Relaxed structures from a DFT study of N on O's site next to a vacancy of O in HfO2 (P21/c); at a 3-fold site of O

They can include metastable forms, forms that only their symmetry keeps from distorting, and reference structures, such as a clean host or a free molecule. Many lattices were held, and may come from another functional. Learned potentials proposed many of the starting structures, and made any amorphous part.

A supercell with the defect (32 Hf, 1 N and 62 O atoms, charge +3), relaxed in r2SCAN:
95
Lattice="1.7293 0 -10.4475 9.3624 0 5.2101 -5.1136 -10.3633 0.0068" pbc="T T T"
Hf 0.382 -2.407 -9.38
Hf -2.731 -10.107 -9.006
O -0.829 -6.181 -8.624
O 1.058 -9.01 -7.907
O 1.022 -3.849 -7.949
O 1.572 -1.325 -7.772
O 1.561 -6.494 -7.735
O -1.685 -9.487 -7.286
O 3.348 -4.31 -7.015
Hf -0.02 -5.431 -6.751
Hf 5.062 -5.363 -6.767
Hf 5.108 -0.102 -6.639
Hf 2.199 -7.955 -6.312
Hf 2.179 -2.807 -6.325
Hf 7.269 -2.825 -6.31
O 3.921 -6.9 -6.059
O -1.197 -6.943 -6.008
O 3.864 -1.616 -6.042
O 0.624 -9.093 -5.287
O 5.665 -9.061 -5.344
O 0.616 -3.932 -5.336
O 5.693 -3.905 -5.333
O 1.085 -1.268 -5.154
O 1.104 -6.438 -5.109
O 6.222 -6.441 -5.118
O 6.22 -1.242 -5.119
O 8.033 -3.486 -4.454
O -2.165 -8.721 -4.419
O 2.901 -8.606 -4.399
O 2.904 -3.397 -4.404
Hf -0.453 -7.565 -4.106
Hf 4.589 -7.51 -4.137
Hf -0.478 -2.418 -4.141
Hf 4.624 -2.346 -4.124
Hf -3.412 -10.236 -3.806
Hf 1.76 -10.144 -3.675
Hf 6.862 -4.979 -3.697
Hf 1.73 -4.943 -3.695
O 8.607 -0.859 -3.457
O -1.633 -6.087 -3.382
O 3.468 -5.99 -3.435
O 3.424 -0.807 -3.277
O 0.159 -9.034 -2.679
O 5.255 -9 -2.742
O 0.171 -3.849 -2.71
O 5.301 -3.836 -2.729
O 0.694 -6.51 -2.494
O 5.776 -6.525 -2.515
O 0.693 -1.338 -2.521
O 5.79 -1.341 -2.511
O 2.488 -9.518 -1.792
O 2.497 -4.295 -1.761
O 7.624 -4.349 -1.833
Hf 9.308 -0.23 -1.556
Hf -0.885 -5.404 -1.504
Hf 4.22 -5.405 -1.549
Hf 4.305 -0.24 -1.428
Hf 1.351 -7.974 -1.086
Hf 6.453 -7.986 -1.107
Hf 1.328 -2.785 -1.08
Hf 6.479 -2.827 -1.129
O -2.649 -9.539 -0.991
O -2.1 -6.917 -0.792
O 3.082 -6.92 -0.821
O 8.177 -1.761 -0.848
O 3.059 -1.713 -0.71
O 4.879 -9.123 -0.153
O -0.133 -9.116 -0.084
O 4.878 -3.954 -0.109
O -0.209 -3.924 -0.102
O 0.231 -6.452 0.115
O 5.403 -6.46 0.087
O 5.416 -1.282 0.097
O 0.2 -1.242 0.072
N -2.761 -9.196 0.491
O 2.116 -8.631 0.841
O 7.173 -3.477 0.787
O 2.022 -3.294 0.932
Hf 3.897 -2.549 0.995
Hf -1.301 -7.585 1.058
Hf 3.815 -7.541 1.066
Hf 0.909 -10.119 1.527
Hf 0.883 -4.958 1.532
Hf 6.049 -5.007 1.536
O 2.638 -5.988 1.752
O 7.723 -0.877 1.786
O 4.612 -9.041 2.506
O 4.479 -3.874 2.509
O 4.576 -1.297 2.601
O 4.9 -6.502 2.696
O 1.625 -9.511 3.424
O 6.753 -4.322 3.426
Hf 8.452 -0.236 3.659
Hf 5.481 -7.882 4.135
O 7.255 -1.729 4.372

A supercell with the defect (32 Hf, 1 N and 62 O atoms, charge +3), relaxed in HSE06:
95
Lattice="1.7293 0 -10.4475 9.3624 0 5.2101 -5.1136 -10.3633 0.0068" pbc="T T T"
Hf 0.379 -2.406 -9.381
Hf -2.727 -10.098 -9.012
O -0.836 -6.19 -8.607
O 1.034 -3.848 -7.956
O 1.07 -9.011 -7.91
O 1.567 -1.32 -7.769
O 1.552 -6.49 -7.725
O -1.681 -9.487 -7.293
O 3.359 -4.29 -7.034
Hf -0.023 -5.432 -6.75
Hf 5.056 -5.363 -6.769
Hf 5.104 -0.102 -6.635
Hf 2.203 -7.955 -6.312
Hf 2.183 -2.806 -6.325
Hf 7.275 -2.831 -6.308
O -1.208 -6.928 -5.992
O 3.907 -6.879 -6.039
O 3.854 -1.602 -6.023
O 5.67 -9.06 -5.35
O 0.633 -9.091 -5.294
O 0.627 -3.93 -5.342
O 5.704 -3.903 -5.342
O 1.092 -6.44 -5.101
O 6.211 -6.443 -5.112
O 1.074 -1.271 -5.149
O 6.208 -1.242 -5.114
O 8.045 -3.503 -4.475
O -2.154 -8.736 -4.436
O 2.911 -8.623 -4.418
O 2.915 -3.411 -4.42
Hf -0.456 -7.566 -4.107
Hf 4.584 -7.509 -4.138
Hf -0.483 -2.42 -4.142
Hf 4.62 -2.345 -4.125
Hf -3.41 -10.238 -3.814
Hf 1.763 -10.143 -3.675
Hf 6.868 -4.98 -3.697
Hf 1.733 -4.942 -3.696
O -1.644 -6.107 -3.364
O 3.455 -6.009 -3.415
O 8.595 -0.877 -3.44
O 3.416 -0.814 -3.264
O 5.265 -8.999 -2.752
O 0.167 -9.036 -2.683
O 0.181 -3.852 -2.718
O 5.313 -3.838 -2.738
O 0.684 -6.509 -2.486
O 5.766 -6.522 -2.509
O 0.681 -1.337 -2.518
O 5.781 -1.34 -2.506
O 7.637 -4.331 -1.854
O 2.5 -9.5 -1.812
O 2.508 -4.278 -1.781
Hf 4.215 -5.407 -1.551
Hf 9.305 -0.232 -1.559
Hf -0.887 -5.406 -1.503
Hf 4.303 -0.244 -1.424
Hf 1.353 -7.975 -1.084
Hf 6.457 -7.987 -1.107
Hf 1.334 -2.787 -1.08
Hf 6.486 -2.828 -1.133
O -2.637 -9.517 -0.969
O -2.11 -6.896 -0.774
O 3.069 -6.901 -0.801
O 8.167 -1.744 -0.832
O 3.05 -1.697 -0.689
O 4.891 -9.126 -0.162
O -0.127 -9.117 -0.086
O 4.888 -3.953 -0.118
O -0.199 -3.922 -0.109
O 0.22 -6.455 0.122
O 5.394 -6.466 0.094
O 5.409 -1.286 0.099
O 0.191 -1.242 0.079
N -2.769 -9.174 0.478
O 2.131 -8.653 0.819
O 7.186 -3.499 0.765
O 2.039 -3.323 0.906
Hf 3.903 -2.558 0.989
Hf -1.311 -7.584 1.059
Hf 3.812 -7.54 1.067
Hf 0.913 -10.115 1.525
Hf 0.885 -4.958 1.532
Hf 6.057 -5.011 1.537
O 2.624 -6.01 1.773
O 7.706 -0.899 1.805
O 4.633 -9.04 2.5
O 4.493 -3.878 2.502
O 4.55 -1.299 2.6
O 4.889 -6.499 2.703
O 1.642 -9.489 3.402
O 6.767 -4.305 3.406
Hf 8.446 -0.241 3.658
Hf 5.482 -7.877 4.14
O 7.242 -1.711 4.39

A supercell with the defect (32 Hf, 1 N and 62 O atoms, charge +3), relaxed in PBEsol:
95
Lattice="1.7293 0 -10.4475 9.3624 0 5.2101 -5.1136 -10.3633 0.0068" pbc="T T T"
Hf 0.386 -2.401 -9.38
Hf -2.73 -10.102 -9.008
O -0.831 -6.175 -8.622
O 1.058 -9.012 -7.903
O 1.025 -3.848 -7.948
O 1.572 -1.326 -7.775
O 1.56 -6.496 -7.734
O -1.685 -9.489 -7.284
O 3.353 -4.307 -7.02
Hf -0.018 -5.435 -6.751
Hf 5.065 -5.368 -6.766
Hf 5.111 -0.106 -6.638
Hf 2.197 -7.96 -6.311
Hf 2.178 -2.812 -6.327
Hf 7.268 -2.827 -6.311
O 3.917 -6.898 -6.056
O -1.198 -6.942 -6.007
O 3.862 -1.616 -6.038
O 0.626 -9.093 -5.284
O 5.664 -9.062 -5.346
O 0.617 -3.932 -5.335
O 5.694 -3.904 -5.331
O 1.083 -1.268 -5.159
O 1.102 -6.437 -5.108
O 6.22 -6.439 -5.12
O 6.218 -1.241 -5.117
O 8.036 -3.483 -4.455
O -2.163 -8.72 -4.423
O 2.904 -8.606 -4.401
O 2.905 -3.398 -4.407
Hf -0.453 -7.56 -4.106
Hf 4.592 -7.505 -4.136
Hf -0.475 -2.413 -4.141
Hf 4.623 -2.338 -4.123
Hf -3.415 -10.233 -3.812
Hf 1.758 -10.139 -3.675
Hf 6.859 -4.971 -3.697
Hf 1.727 -4.938 -3.695
O 8.605 -0.858 -3.457
O -1.637 -6.088 -3.379
O 3.465 -5.991 -3.432
O 3.423 -0.803 -3.276
O 0.16 -9.034 -2.676
O 5.257 -8.997 -2.742
O 0.17 -3.848 -2.707
O 5.3 -3.834 -2.728
O 0.691 -6.51 -2.494
O 5.776 -6.524 -2.517
O 0.694 -1.339 -2.526
O 5.789 -1.341 -2.511
O 2.491 -9.517 -1.794
O 2.5 -4.294 -1.768
O 7.626 -4.346 -1.835
Hf 9.31 -0.235 -1.559
Hf -0.885 -5.41 -1.502
Hf 4.223 -5.411 -1.549
Hf 4.308 -0.243 -1.425
Hf 1.346 -7.979 -1.085
Hf 6.453 -7.992 -1.11
Hf 1.326 -2.792 -1.082
Hf 6.477 -2.831 -1.13
O -2.646 -9.539 -0.967
O -2.102 -6.917 -0.789
O 3.077 -6.918 -0.818
O 8.175 -1.76 -0.846
O 3.056 -1.713 -0.711
O 4.879 -9.124 -0.156
O -0.138 -9.117 -0.08
O 4.879 -3.954 -0.108
O -0.209 -3.926 -0.101
O 0.228 -6.453 0.116
O 5.401 -6.459 0.084
O 5.416 -1.281 0.098
O 0.201 -1.242 0.069
N -2.759 -9.191 0.49
O 2.119 -8.635 0.835
O 7.175 -3.477 0.786
O 2.026 -3.303 0.922
Hf 3.899 -2.547 0.993
Hf -1.306 -7.581 1.061
Hf 3.816 -7.537 1.066
Hf 0.908 -10.114 1.529
Hf 0.881 -4.956 1.531
Hf 6.047 -5.002 1.536
O 2.635 -5.994 1.757
O 7.721 -0.878 1.788
O 4.618 -9.041 2.505
O 4.478 -3.874 2.511
O 4.582 -1.301 2.606
O 4.9 -6.503 2.694
O 1.631 -9.506 3.422
O 6.754 -4.32 3.425
Hf 8.455 -0.241 3.658
Hf 5.477 -7.884 4.137
O 7.254 -1.727 4.375

A supercell with the defect (32 Hf, 1 N and 62 O atoms, charge +3), relaxed in RPBE:
95
Lattice="1.7293 0 -10.4475 9.3624 0 5.2101 -5.1136 -10.3633 0.0068" pbc="T T T"
Hf 0.388 -2.407 -9.382
Hf -2.728 -10.112 -9.002
O -0.822 -6.165 -8.654
O 1.038 -9.007 -7.905
O 1.005 -3.85 -7.942
O 1.588 -1.334 -7.778
O 1.577 -6.499 -7.748
O -1.691 -9.493 -7.275
O 3.327 -4.349 -6.98
Hf -0.016 -5.432 -6.754
Hf 5.07 -5.365 -6.766
Hf 5.11 -0.104 -6.645
Hf 2.195 -7.955 -6.313
Hf 2.177 -2.811 -6.328
Hf 7.265 -2.817 -6.311
O 3.949 -6.943 -6.1
O 3.879 -1.639 -6.071
O -1.175 -6.972 -6.035
O 0.613 -9.098 -5.278
O 5.653 -9.062 -5.336
O 0.601 -3.936 -5.327
O 5.677 -3.909 -5.323
O 1.1 -1.261 -5.166
O 1.121 -6.432 -5.118
O 6.239 -6.438 -5.124
O 6.235 -1.241 -5.126
O -2.181 -8.693 -4.389
O 2.877 -8.566 -4.362
O 8.013 -3.451 -4.42
O 2.881 -3.365 -4.372
Hf -0.45 -7.562 -4.106
Hf 4.594 -7.509 -4.136
Hf -0.471 -2.415 -4.142
Hf 4.624 -2.345 -4.125
Hf -3.413 -10.231 -3.802
Hf 1.76 -10.143 -3.676
Hf 6.857 -4.974 -3.695
Hf 1.727 -4.943 -3.693
O 3.495 -5.948 -3.471
O 8.635 -0.819 -3.496
O -1.61 -6.047 -3.417
O 3.442 -0.787 -3.301
O 0.145 -9.03 -2.672
O 5.247 -8.998 -2.732
O 0.156 -3.842 -2.699
O 5.283 -3.829 -2.717
O 0.709 -6.513 -2.502
O 5.789 -6.529 -2.523
O 0.713 -1.341 -2.528
O 5.807 -1.343 -2.519
O 2.464 -9.555 -1.756
O 7.599 -4.382 -1.797
O 2.472 -4.333 -1.719
Hf 9.312 -0.23 -1.558
Hf -0.883 -5.403 -1.505
Hf 4.224 -5.404 -1.546
Hf 4.314 -0.238 -1.436
Hf 1.349 -7.972 -1.085
Hf 6.452 -7.986 -1.107
Hf 1.324 -2.782 -1.08
Hf 6.473 -2.827 -1.123
O -2.668 -9.578 -0.982
O 3.109 -6.96 -0.858
O 8.201 -1.797 -0.884
O -2.075 -6.958 -0.832
O 3.079 -1.744 -0.748
O -0.14 -9.119 -0.08
O 4.864 -9.123 -0.144
O 4.86 -3.957 -0.095
O -0.219 -3.928 -0.093
O 5.42 -6.451 0.079
O 0.243 -6.448 0.108
O 5.425 -1.277 0.097
O 0.211 -1.237 0.059
N -2.754 -9.216 0.499
O 7.148 -3.434 0.827
O 2.09 -8.588 0.885
O 1.984 -3.226 0.987
Hf 3.882 -2.538 1.003
Hf -1.302 -7.59 1.052
Hf 3.819 -7.542 1.066
Hf 0.906 -10.122 1.531
Hf 0.887 -4.955 1.531
Hf 6.042 -5.001 1.538
O 2.67 -5.939 1.707
O 7.757 -0.831 1.747
O 4.596 -9.042 2.515
O 4.463 -3.863 2.521
O 4.598 -1.293 2.597
O 4.915 -6.509 2.687
O 1.589 -9.558 3.467
O 6.727 -4.358 3.465
Hf 8.456 -0.231 3.658
Hf 5.485 -7.89 4.135
O 7.279 -1.766 4.331
